Relaxed structures: I4/mmm Ba2ZrO4(110) on I41/amd ScVO4(100)

2 cells of Ba2ZrO4(110) on 2 of ScVO4(100), with [1-10] along [001]; the film is strained by +3.5% and +0.9% in the plane and −1.4% along its normal. The learned potential PET-MAD placed the film on the substrate, for up to three pairs of terminations. DFT then relaxed up to 6 Å on each side of the interface, with the rest of the substrate held and the rest of the film rigid, and the same atoms of each slab alone.

The interface (28 Ba, 152 O, 24 Sc, 24 V and 14 Zr atoms), relaxed in r2SCAN+rVV10:
242
Lattice="6.1175 0 0 0 13.5497 0 0 0 53.76" pbc="T T F"
O 5.814 -0.001 6.846
O 4.899 3.384 6.843
O 5.814 6.774 6.846
O 4.899 10.158 6.843
O 3.472 1.291 7.946
O 1.122 2.09 7.943
O 1.123 4.68 7.94
O 3.473 5.478 7.942
O 3.472 8.066 7.946
O 1.122 8.865 7.943
O 1.123 11.454 7.94
O 3.473 12.252 7.942
V 6.099 3.385 7.99
V 4.614 6.772 7.994
V 6.099 10.16 7.99
V 4.614 13.546 7.994
Sc 3.128 3.385 8.166
Sc 1.468 6.772 8.164
Sc 3.128 10.159 8.166
Sc 1.468 13.546 8.164
O 5.047 3.386 9.374
O 5.665 6.769 9.376
O 5.047 10.161 9.374
O 5.665 13.544 9.376
O 2.638 3.387 10.161
O 1.953 6.771 10.162
O 2.638 10.162 10.161
O 1.953 13.546 10.162
Sc 6.102 -0.001 11.439
Sc 4.611 3.388 11.438
Sc 6.102 6.774 11.439
Sc 4.611 10.163 11.438
V 3.06 0 11.464
O 4.147 1.305 11.463
O 0.444 2.082 11.464
V 1.531 3.386 11.464
O 0.441 4.69 11.465
O 4.147 5.47 11.468
V 3.06 6.775 11.464
O 4.147 8.08 11.463
O 0.444 8.857 11.464
V 1.531 10.161 11.464
O 0.441 11.465 11.465
O 4.147 12.244 11.468
O 1.966 0 12.761
O 2.622 3.387 12.761
O 1.966 6.775 12.761
O 2.622 10.162 12.761
O 5.681 0 13.531
O 5.025 3.387 13.531
O 5.681 6.775 13.531
O 5.025 10.162 13.531
Sc 1.529 0 14.84
V 4.588 0 14.84
O 3.495 1.309 14.84
O 1.093 2.079 14.84
V 0 3.387 14.84
Sc 3.059 3.387 14.84
O 1.093 4.696 14.84
O 3.495 5.466 14.84
Sc 1.529 6.775 14.84
V 4.588 6.775 14.84
O 3.495 8.084 14.84
O 1.093 8.854 14.84
V 0 10.162 14.84
Sc 3.059 10.162 14.84
O 1.093 11.471 14.84
O 3.495 12.241 14.84
O 5.681 0 16.148
O 5.025 3.387 16.148
O 5.681 6.775 16.148
O 5.025 10.162 16.148
O 1.966 0 16.919
O 2.622 3.387 16.919
O 1.966 6.775 16.919
O 2.622 10.162 16.919
Sc 0 0 18.227
V 3.059 0 18.227
O 4.152 1.309 18.227
O 0.436 2.079 18.227
V 1.529 3.387 18.227
Sc 4.588 3.387 18.227
O 0.436 4.696 18.227
O 4.152 5.466 18.227
Sc 0 6.775 18.227
V 3.059 6.775 18.227
O 4.152 8.084 18.227
O 0.436 8.854 18.227
V 1.529 10.162 18.227
Sc 4.588 10.162 18.227
O 0.436 11.471 18.227
O 4.152 12.241 18.227
O 1.966 0 19.536
O 2.622 3.387 19.536
O 1.966 6.775 19.536
O 2.622 10.162 19.536
O 5.681 0 20.306
O 5.025 3.387 20.306
O 5.681 6.775 20.306
O 5.025 10.162 20.306
Sc 1.498 0.011 21.587
V 4.541 0.005 21.572
O 3.448 1.309 21.583
V 6.037 3.388 21.648
O 3.447 5.467 21.581
Sc 1.498 6.763 21.587
V 4.54 6.77 21.571
O 3.481 8.088 21.602
V 6.093 10.163 21.594
O 3.479 12.238 21.601
O 1.044 2.092 21.686
Sc 2.948 3.388 21.715
O 1.046 4.681 21.685
O 1.075 8.855 21.671
O 1.077 11.469 21.669
Sc 2.956 10.163 21.837
O 4.938 10.167 22.844
O 5.645 0.02 22.874
O 4.859 3.391 22.881
O 5.647 6.75 22.871
O 1.98 6.794 23.666
O 1.975 13.531 23.667
O 2.525 3.386 23.946
O 2.665 10.16 23.954
Sc 0.081 6.851 24.805
Sc 0.072 13.484 24.812
O 0.207 2.055 24.906
O 0.207 4.728 24.918
Sc 4.598 10.161 24.855
O 0.471 8.898 24.99
O 0.481 11.44 25.02
V 1.263 3.389 25.118
Sc 4.47 3.388 25.063
V 2.98 6.821 25.07
O 4.327 7.925 25.098
O 4.321 12.389 25.096
V 2.982 13.503 25.065
O 3.82 1.38 25.299
O 3.793 5.383 25.316
V 1.536 10.16 25.479
O 1.742 6.919 26.234
O 1.751 13.427 26.237
O 3.332 10.157 26.34
O 1.774 3.373 26.728
O 4.692 3.388 26.987
O 1.124 10.14 27.206
Ba 3.143 1.354 28.326
Ba 3.098 5.394 28.328
Zr 0.046 3.374 28.401
Zr 3.091 10.146 28.434
Ba 0.045 8.03 28.493
Ba 0.054 12.261 28.489
O 0.123 1.3 28.6
O 0.219 5.44 28.61
O 3.374 8.088 28.625
O 3.352 12.203 28.629
O 1.777 3.342 29.696
O 4.835 10.152 29.677
O 4.747 3.394 29.861
O 1.677 10.136 29.879
O 3.173 1.254 31.293
Ba 0.101 1.392 31.303
Zr 3.158 3.37 31.264
Ba 0.114 5.353 31.308
O 3.128 5.487 31.289
O 0.096 8.026 31.269
Ba 3.164 8.127 31.305
Zr 0.093 10.146 31.277
Ba 3.162 12.165 31.305
O 0.112 12.267 31.265
O 1.631 3.371 32.733
O 4.689 3.371 32.733
O 1.631 10.146 32.733
O 4.689 10.146 32.733
O 0.099 1.247 34.192
Ba 3.163 1.377 34.191
Zr 0.101 3.371 34.191
Ba 3.157 5.365 34.191
O 0.105 5.496 34.188
O 3.158 8.022 34.192
Ba 0.104 8.152 34.191
Zr 3.16 10.146 34.191
Ba 0.099 12.14 34.191
O 3.164 12.27 34.188
O 1.631 3.371 35.649
O 4.689 3.371 35.648
O 1.631 10.146 35.648
O 4.689 10.146 35.649
O 3.158 1.247 37.108
Ba 0.104 1.377 37.107
Zr 3.16 3.371 37.107
Ba 0.099 5.365 37.106
O 3.164 5.496 37.104
O 0.099 8.022 37.108
Ba 3.163 8.152 37.107
Zr 0.101 10.146 37.107
Ba 3.157 12.14 37.106
O 0.105 12.27 37.104
O 1.631 3.371 38.564
O 4.689 3.371 38.565
O 1.631 10.146 38.565
O 4.689 10.146 38.564
O 0.099 1.247 40.024
Ba 3.163 1.377 40.023
Zr 0.101 3.371 40.023
Ba 3.157 5.365 40.022
O 0.105 5.496 40.02
O 3.158 8.022 40.024
Ba 0.104 8.152 40.023
Zr 3.16 10.146 40.023
Ba 0.099 12.14 40.022
O 3.164 12.27 40.02
O 1.631 3.371 41.48
O 4.689 3.371 41.48
O 1.631 10.146 41.48
O 4.689 10.146 41.48
Ba 0.122 1.388 42.932
Ba 0.118 5.359 42.931
Ba 3.181 8.162 42.932
Ba 3.177 12.134 42.931
O 3.145 1.238 42.986
Zr 3.13 3.372 42.967
O 3.149 5.507 42.98
O 0.086 8.012 42.986
Zr 0.071 10.147 42.967
O 0.09 12.281 42.98
O 4.859 3.374 44.2
O 1.8 10.149 44.2
O 1.799 3.373 44.534
O 4.858 10.148 44.534
Ba 2.964 1.317 45.856
O 0.286 1.363 45.883
Zr 5.883 3.373 45.886
O 0.286 5.385 45.878
Ba 2.963 5.43 45.853
O 3.345 8.138 45.883
Ba 6.023 8.092 45.856
Zr 2.824 10.148 45.886
O 3.345 12.16 45.878
Ba 6.022 12.205 45.853
O 4.221 3.376 46.902
O 1.163 10.151 46.902

The strained slab of I4/mmm Ba2ZrO4(110) alone (28 Ba, 56 O and 14 Zr atoms), relaxed in r2SCAN+rVV10:
98
Lattice="6.1175 0 0 0 13.5497 0 0 0 33.6" pbc="T T F"
O 4.253 3.372 7.001
O 1.194 10.147 7.001
Zr 5.903 3.372 8.037
Zr 2.844 10.146 8.037
Ba 2.986 1.325 8.07
O 0.286 1.358 8.067
O 0.291 5.385 8.063
Ba 2.986 5.417 8.069
O 3.349 8.133 8.063
Ba 6.045 8.1 8.068
O 3.345 12.16 8.066
Ba 6.044 12.192 8.07
O 1.794 3.371 9.381
O 4.853 10.147 9.381
O 4.846 3.375 9.701
O 1.787 10.142 9.701
O 3.149 1.243 10.925
O 3.143 5.5 10.929
O 0.084 8.017 10.927
O 0.091 12.274 10.927
Ba 0.121 1.391 10.975
Zr 3.132 3.371 10.951
Ba 0.125 5.352 10.977
Ba 3.185 8.165 10.976
Zr 0.073 10.145 10.951
Ba 3.179 12.126 10.976
O 1.632 3.37 12.428
O 4.691 3.37 12.428
O 1.632 10.145 12.428
O 4.691 10.145 12.428
O 0.1 1.246 13.887
Ba 3.165 1.376 13.886
Zr 0.103 3.37 13.886
Ba 3.159 5.364 13.886
O 0.107 5.494 13.883
O 3.159 8.021 13.887
Ba 0.106 8.151 13.886
Zr 3.162 10.145 13.886
Ba 0.1 12.139 13.886
O 3.166 12.269 13.883
O 1.632 3.37 15.344
O 4.691 3.37 15.343
O 1.632 10.145 15.343
O 4.691 10.145 15.344
O 3.159 1.246 16.803
Ba 0.106 1.376 16.802
Zr 3.162 3.37 16.802
Ba 0.1 5.364 16.801
O 3.166 5.494 16.799
O 0.1 8.021 16.803
Ba 3.165 8.151 16.802
Zr 0.103 10.145 16.802
Ba 3.159 12.139 16.801
O 0.107 12.269 16.799
O 1.632 3.37 18.259
O 4.691 3.37 18.259
O 1.632 10.145 18.259
O 4.691 10.145 18.259
O 0.1 1.246 19.719
Ba 3.165 1.376 19.718
Zr 0.103 3.37 19.718
Ba 3.159 5.364 19.717
O 0.107 5.494 19.715
O 3.159 8.021 19.719
Ba 0.106 8.151 19.718
Zr 3.162 10.145 19.718
Ba 0.1 12.139 19.717
O 3.166 12.269 19.715
O 1.632 3.37 21.175
O 4.691 3.37 21.175
O 1.632 10.145 21.175
O 4.691 10.145 21.175
Ba 0.123 1.386 22.627
Ba 0.119 5.357 22.626
Ba 3.182 8.161 22.627
Ba 3.178 12.132 22.626
O 3.147 1.236 22.681
Zr 3.132 3.371 22.662
O 3.15 5.505 22.675
O 0.088 8.011 22.681
Zr 0.073 10.146 22.662
O 0.092 12.28 22.675
O 4.861 3.372 23.895
O 1.802 10.147 23.895
O 1.8 3.372 24.229
O 4.859 10.147 24.229
Ba 2.965 5.429 25.548
Ba 6.023 12.204 25.548
Ba 2.965 1.316 25.55
O 0.288 1.361 25.578
Zr 5.885 3.372 25.581
O 0.287 5.384 25.573
O 3.346 8.136 25.578
Ba 6.024 8.091 25.55
Zr 2.826 10.147 25.581
O 3.346 12.159 25.573
O 4.223 3.375 26.598
O 1.164 10.15 26.598
